Relaxed structures from a DFT study of tBuNH2 adsorbed on α-cristobalite SiO2(101) with 4.9 single silanols per nm²

They can include metastable forms and reference structures, such as a clean host or a free molecule. Learned potentials proposed many of the starting structures, and made any amorphous part.

A slab (C4H27NO64Si32), relaxed in r2SCAN+rVV10 with the first 40 atoms held:
128
Lattice="12.8567 0 0 -2.0524 12.6918 0 0 0 29" pbc="T T F"
H 7.08 2.814 5
H 3.353 5.987 5
H -0.375 9.16 5
H 8.755 12.333 5
H 1.73 0.184 5.474
H 10.859 3.357 5.474
H 7.132 6.53 5.474
H 3.405 9.703 5.474
O 5.86 1.102 6.332
O 2.133 4.275 6.332
O 11.262 7.448 6.332
O 7.535 10.621 6.332
Si 6.589 2.542 6.355
Si 2.862 5.715 6.355
Si -0.866 8.888 6.355
Si 8.264 12.061 6.355
Si 2.254 0.294 6.843
O 9.267 0.518 6.773
Si 11.383 3.467 6.843
O 5.539 3.691 6.773
Si 7.656 6.64 6.843
O 1.812 6.864 6.773
Si 3.929 9.813 6.843
O 10.941 10.037 6.773
O 0 2.816 6.898
O 9.129 5.989 6.898
O 5.402 9.162 6.898
O 1.675 12.335 6.898
Si 5.232 0.017 7.345
O 2.383 1.84 7.29
Si 1.505 3.19 7.345
O 11.512 5.013 7.29
Si 10.634 6.363 7.345
O 7.785 8.186 7.29
Si 6.907 9.536 7.345
O 4.058 11.358 7.29
O 7.806 2.577 7.414
O 4.078 5.75 7.414
O 0.351 8.923 7.414
O 9.48 12.096 7.414
Si 1.645 8.065 7.847
Si 9.106 1.719 7.856
O 10.408 2.674 7.863
Si 5.377 4.894 7.857
O 6.681 5.847 7.864
O 2.954 9.012 7.867
Si 10.783 11.239 7.851
O -0.775 12.197 7.863
O 5.261 0.649 8.828
O 1.532 3.826 8.825
O 10.653 7.003 8.824
O 6.938 10.15 8.836
O 1.378 7.495 9.333
O 8.92 1.152 9.358
O 5.183 4.354 9.37
O 10.617 10.663 9.351
O 0.065 2.151 10.225
O 9.213 5.32 10.233
O 1.78 11.639 10.23
Si 4.603 0.375 10.27
Si 0.858 3.564 10.261
Si 9.992 6.74 10.266
O 5.469 8.509 10.279
Si 6.276 9.916 10.286
O 3.571 1.573 10.608
O -0.162 4.766 10.6
O 8.965 7.937 10.616
O 5.276 11.139 10.604
Si 9.381 1.353 10.9
Si 5.642 4.537 10.915
Si 1.909 7.656 10.851
Si 11.093 10.875 10.885
O 3.377 7.006 10.958
O 7.122 3.94 11.141
O 10.858 0.749 11.151
O -0.294 10.267 11.154
O 9.489 2.917 11.292
O 2.07 9.211 11.272
O -1.665 12.44 11.27
O 5.748 0.383 11.407
Si 12.407 1.123 11.375
O 2.014 3.565 11.391
Si 8.67 4.304 11.382
O 5.735 6.091 11.362
O 11.156 6.76 11.387
Si 4.875 7.455 11.365
O 7.441 9.914 11.412
Si 1.264 10.61 11.379
Si 3.337 2.703 11.746
Si -0.39 5.886 11.749
O 8.337 0.564 11.847
O 4.602 3.706 11.836
O 0.887 6.876 11.835
Si 8.783 9.073 11.756
O 10.033 10.093 11.819
Si 5.027 12.226 11.793
O -0.216 1.82 12.833
O 8.875 5.017 12.835
O 1.521 11.292 12.839
O 4.96 8.109 12.852
H 4.645 9.016 12.941
H 2.441 11.291 13.143
H 0.694 1.785 13.16
O 2.985 1.984 13.166
H 9.783 5.035 13.168
O -0.739 5.159 13.164
O 8.618 8.396 13.226
O 4.717 11.483 13.181
H 3.364 1.112 13.323
H -0.416 4.26 13.288
H 8.471 7.443 13.255
H 5.461 11.013 13.775
H 7.61 12.469 13.815
H 8.853 11.212 13.934
H 6.984 9.583 14.119
C 8.212 11.883 14.51
N 6.426 10.238 14.666
H 8.861 12.566 15.061
H 5.868 9.661 15.292
C 7.329 11.101 15.477
H 5.833 12.661 15.619
H 8.794 9.544 15.82
C 6.448 12.05 16.282
C 8.189 10.243 16.402
H 9.115 0.02 16.892
H 8.861 10.867 16.994
H 5.786 11.494 16.951
H 7.565 9.669 17.093

A slab (C4H27NO64Si32), relaxed in r2SCAN+rVV10 with the first 40 atoms held:
128
Lattice="12.8567 0 0 -2.0524 12.6918 0 0 0 29" pbc="T T F"
H 7.08 2.814 5
H 3.353 5.987 5
H -0.375 9.16 5
H 8.755 12.333 5
H 1.73 0.184 5.474
H 10.859 3.357 5.474
H 7.132 6.53 5.474
H 3.405 9.703 5.474
O 5.86 1.102 6.332
O 2.133 4.275 6.332
O 11.262 7.448 6.332
O 7.535 10.621 6.332
Si 6.589 2.542 6.355
Si 2.862 5.715 6.355
Si -0.866 8.888 6.355
Si 8.264 12.061 6.355
Si 2.254 0.294 6.843
O 9.267 0.518 6.773
Si 11.383 3.467 6.843
O 5.539 3.691 6.773
Si 7.656 6.64 6.843
O 1.812 6.864 6.773
Si 3.929 9.813 6.843
O 10.941 10.037 6.773
O 0 2.816 6.898
O 9.129 5.989 6.898
O 5.402 9.162 6.898
O 1.675 12.335 6.898
Si 5.232 0.017 7.345
O 2.383 1.84 7.29
Si 1.505 3.19 7.345
O 11.512 5.013 7.29
Si 10.634 6.363 7.345
O 7.785 8.186 7.29
Si 6.907 9.536 7.345
O 4.058 11.358 7.29
O 7.806 2.577 7.414
O 4.078 5.75 7.414
O 0.351 8.923 7.414
O 9.48 12.096 7.414
Si 9.108 1.72 7.849
Si 1.647 8.065 7.85
Si 10.781 11.239 7.849
O 10.407 2.678 7.862
Si 5.377 4.893 7.857
O 6.681 5.846 7.864
O 2.954 9.015 7.865
O -0.775 12.195 7.863
O 5.262 0.635 8.837
O 1.527 3.829 8.824
O 10.634 7.005 8.826
O 6.941 10.158 8.829
O 8.941 1.139 9.346
O 1.406 7.498 9.342
O 10.598 10.662 9.347
O 5.179 4.345 9.365
O 0.039 2.183 10.236
O 1.733 11.658 10.234
Si 4.59 0.374 10.277
Si 0.85 3.587 10.262
O 9.191 5.359 10.272
Si 9.982 6.772 10.281
O 5.459 8.524 10.271
Si 6.262 9.933 10.271
O 3.581 1.593 10.607
O -0.157 4.8 10.599
O 8.971 7.981 10.637
O 5.256 11.159 10.564
Si 9.389 1.366 10.884
Si 5.645 4.538 10.907
Si 1.92 7.676 10.866
Si 11.076 10.892 10.876
O 3.388 7.037 11.018
O 7.118 3.923 11.131
O -0.324 10.254 11.138
O 10.856 0.748 11.184
O 9.503 2.932 11.249
O -1.651 12.461 11.232
O 5.75 6.096 11.331
O 2.06 9.237 11.272
O 5.718 0.347 11.436
Si 12.41 1.134 11.376
O 2.009 3.576 11.39
Si 8.661 4.304 11.391
O 11.159 6.789 11.388
Si 4.904 7.47 11.377
O 7.419 9.942 11.404
Si 1.227 10.618 11.376
Si 3.336 2.72 11.745
O 8.327 0.588 11.816
O 4.597 3.726 11.838
Si -0.39 5.916 11.752
O 0.889 6.901 11.842
Si 8.768 9.119 11.774
O 10.001 10.162 11.834
Si 5.034 12.231 11.771
O -0.203 1.796 12.848
O 1.446 11.3 12.842
O 8.835 4.95 12.871
O 5.077 8.1 12.862
H 4.884 9.036 13
H 0.715 1.784 13.157
O 2.977 1.998 13.162
H 9.739 5.069 13.19
O -0.743 5.191 13.166
H 2.33 11.22 13.219
O 4.879 11.466 13.179
H 3.365 1.131 13.324
H -0.388 4.309 13.317
O 8.643 8.492 13.264
H 8.12 7.691 13.365
H 7.811 11.679 13.379
H 5.798 11.393 13.683
H 9.959 1.286 14.213
N 7.287 11.343 14.186
H 7.589 10.38 14.324
H 8.303 1.028 14.784
H 9.733 12.376 14.834
C 9.356 0.923 15.049
C 7.645 12.163 15.371
C 9.135 12.027 15.68
H 9.563 1.558 15.911
H 9.398 10.985 15.879
H 5.739 11.755 16.314
C 6.803 11.659 16.538
H 9.408 12.621 16.554
H 7.017 10.607 16.746
H 7.019 12.231 17.441

A slab (C4H27NO64Si32), relaxed in r2SCAN+rVV10 with the first 40 atoms held:
128
Lattice="12.8567 0 0 -2.0524 12.6918 0 0 0 29" pbc="T T F"
H 7.08 2.814 5
H 3.353 5.987 5
H -0.375 9.16 5
H 8.755 12.333 5
H 1.73 0.184 5.474
H 10.859 3.357 5.474
H 7.132 6.53 5.474
H 3.405 9.703 5.474
O 5.86 1.102 6.332
O 2.133 4.275 6.332
O 11.262 7.448 6.332
O 7.535 10.621 6.332
Si 6.589 2.542 6.355
Si 2.862 5.715 6.355
Si -0.866 8.888 6.355
Si 8.264 12.061 6.355
Si 2.254 0.294 6.843
O 9.267 0.518 6.773
Si 11.383 3.467 6.843
O 5.539 3.691 6.773
Si 7.656 6.64 6.843
O 1.812 6.864 6.773
Si 3.929 9.813 6.843
O 10.941 10.037 6.773
O 0 2.816 6.898
O 9.129 5.989 6.898
O 5.402 9.162 6.898
O 1.675 12.335 6.898
Si 5.232 0.017 7.345
O 2.383 1.84 7.29
Si 1.505 3.19 7.345
O 11.512 5.013 7.29
Si 10.634 6.363 7.345
O 7.785 8.186 7.29
Si 6.907 9.536 7.345
O 4.058 11.358 7.29
O 7.806 2.577 7.414
O 4.078 5.75 7.414
O 0.351 8.923 7.414
O 9.48 12.096 7.414
Si 10.774 11.238 7.847
Si 9.108 1.72 7.851
O 10.407 2.678 7.863
Si 5.378 4.892 7.856
O 6.68 5.847 7.863
Si 1.65 8.067 7.858
O 2.955 9.019 7.864
O -0.773 12.185 7.866
O 5.266 0.631 8.835
O 1.534 3.823 8.827
O 10.661 7 8.825
O 6.924 10.178 8.824
O 10.507 10.669 9.334
O 8.942 1.144 9.351
O 5.192 4.326 9.359
O 1.456 7.527 9.37
O 0.109 2.119 10.23
O 9.199 5.322 10.225
O 5.49 8.491 10.235
Si 4.604 0.397 10.285
Si 0.878 3.547 10.27
Si 9.989 6.736 10.261
Si 6.266 9.913 10.267
O 1.747 11.68 10.279
O 3.602 1.619 10.601
O -0.155 4.744 10.61
O 8.967 7.936 10.602
O 5.238 11.106 10.624
Si 9.42 1.355 10.885
Si 5.655 4.524 10.9
Si 1.916 7.71 10.915
Si 11.04 10.828 10.85
O -0.348 10.179 10.954
O 7.133 3.921 11.148
O 3.397 7.113 11.139
O 10.89 0.747 11.151
O 9.518 2.919 11.271
O 5.762 6.088 11.295
O -1.656 12.382 11.274
O 5.769 0.398 11.411
Si 12.447 1.09 11.379
O 2.024 3.557 11.405
Si 8.681 4.294 11.374
O 11.147 6.738 11.39
Si 4.944 7.476 11.382
O 2.009 9.262 11.365
O 7.433 9.934 11.386
Si 1.15 10.628 11.365
Si -0.388 5.875 11.747
Si 8.742 9.058 11.749
O 8.361 0.572 11.82
Si 3.354 2.705 11.79
O 4.614 3.732 11.848
O 0.878 6.876 11.836
O 10.021 10.045 11.835
Si 5.056 12.246 11.76
O -0.154 1.772 12.838
O 8.913 4.991 12.833
O 5.148 8.189 12.836
O 1.232 11.283 12.851
H 0.923 12.193 12.939
H 0.766 1.77 13.144
O 3.042 1.96 13.177
H 9.824 4.958 13.159
O -0.742 5.157 13.167
H 6.056 8.208 13.169
O 8.39 8.333 13.165
O 4.888 11.575 13.232
H -0.364 4.285 13.324
H 8.714 7.434 13.29
H 4.744 10.622 13.263
H 3.787 1.496 13.774
H 5.999 2.894 13.767
H 7.227 1.637 13.999
H 5.315 0.07 14.15
C 6.569 2.341 14.514
N 4.75 0.734 14.68
H 7.2 3.049 15.054
H 4.186 0.169 15.31
C 5.643 1.615 15.483
H 4.178 3.212 15.516
H 7.063 0.044 15.937
C 4.754 2.611 16.221
C 6.458 0.781 16.469
H 5.362 3.28 16.832
H 4.055 2.093 16.884
H 7.128 1.417 17.052
H 5.803 0.253 17.168

A slab (C4H27NO64Si32), relaxed in r2SCAN+rVV10 with the first 40 atoms held:
128
Lattice="12.8567 0 0 -2.0524 12.6918 0 0 0 29" pbc="T T F"
H 7.08 2.814 5
H 3.353 5.987 5
H -0.375 9.16 5
H 8.755 12.333 5
H 1.73 0.184 5.474
H 10.859 3.357 5.474
H 7.132 6.53 5.474
H 3.405 9.703 5.474
O 5.86 1.102 6.332
O 2.133 4.275 6.332
O 11.262 7.448 6.332
O 7.535 10.621 6.332
Si 6.589 2.542 6.355
Si 2.862 5.715 6.355
Si -0.866 8.888 6.355
Si 8.264 12.061 6.355
Si 2.254 0.294 6.843
O 9.267 0.518 6.773
Si 11.383 3.467 6.843
O 5.539 3.691 6.773
Si 7.656 6.64 6.843
O 1.812 6.864 6.773
Si 3.929 9.813 6.843
O 10.941 10.037 6.773
O 0 2.816 6.898
O 9.129 5.989 6.898
O 5.402 9.162 6.898
O 1.675 12.335 6.898
Si 5.232 0.017 7.345
O 2.383 1.84 7.29
Si 1.505 3.19 7.345
O 11.512 5.013 7.29
Si 10.634 6.363 7.345
O 7.785 8.186 7.29
Si 6.907 9.536 7.345
O 4.058 11.358 7.29
O 7.806 2.577 7.414
O 4.078 5.75 7.414
O 0.351 8.923 7.414
O 9.48 12.096 7.414
Si 9.109 1.723 7.844
O 10.408 2.68 7.862
Si 5.377 4.89 7.855
O 6.678 5.847 7.864
Si 1.649 8.067 7.854
O 2.956 9.016 7.864
Si 10.776 11.237 7.851
O -0.775 12.188 7.864
O 5.28 0.627 8.838
O 1.536 3.833 8.824
O 10.663 7.012 8.82
O 6.904 10.149 8.841
O 8.945 1.148 9.341
O 10.529 10.669 9.341
O 5.186 4.309 9.352
O 1.445 7.511 9.357
O 0.112 2.133 10.223
O 9.15 5.37 10.199
Si 9.972 6.765 10.249
O 1.746 11.65 10.23
Si 4.596 0.362 10.274
Si 0.877 3.56 10.265
O 5.462 8.533 10.34
Si 6.258 9.944 10.303
O 3.584 1.588 10.574
O -0.163 4.748 10.608
O 8.97 7.982 10.589
O 5.275 11.178 10.642
Si 9.431 1.404 10.862
Si 5.649 4.507 10.893
Si 1.902 7.705 10.899
Si 11.057 10.845 10.862
O -0.337 10.199 11.002
O 10.887 0.774 11.146
O 7.131 3.915 11.139
O 3.37 7.076 11.132
O 9.55 2.975 11.211
Si 8.674 4.324 11.347
O 5.745 6.074 11.272
O 2.016 9.252 11.339
O -1.663 12.405 11.263
O 5.731 0.379 11.433
Si 12.446 1.108 11.372
O 2.036 3.571 11.395
O 11.12 6.735 11.388
Si 4.908 7.448 11.416
O 7.437 9.968 11.415
Si 1.176 10.645 11.384
Si 3.351 2.686 11.74
Si -0.408 5.881 11.74
O 8.357 0.668 11.811
O 4.613 3.697 11.839
O 0.851 6.886 11.823
Si 8.75 9.086 11.754
O 10.026 10.073 11.846
Si 5.066 12.322 11.774
O -0.167 1.799 12.83
O 8.91 5.013 12.808
O 1.298 11.377 12.807
O 5.05 8.046 12.926
O 3.013 1.913 13.133
H 9.82 4.975 13.137
H 3.276 0.981 13.182
H 0.746 1.761 13.152
O -0.749 5.164 13.165
H 5.953 8.173 13.244
O 8.414 8.346 13.166
H -0.4 4.276 13.301
H 8.715 7.436 13.268
O 4.942 11.68 13.265
H 1.886 10.874 13.526
H 5.784 11.534 13.702
H 3.432 9.549 13.962
H 0.61 8.667 14.089
H 2 7.582 14.223
N 2.794 10.126 14.508
C 1.323 8.226 14.788
H 3.373 10.837 14.943
H 0.771 7.599 15.491
C 2.098 9.309 15.528
H 0.43 10.686 15.591
H 3.803 8.037 15.941
C 1.146 10.233 16.279
C 3.105 8.676 16.488
H 1.694 11.034 16.782
H 3.679 9.445 17.012
H 0.593 9.678 17.038
H 2.6 8.064 17.238
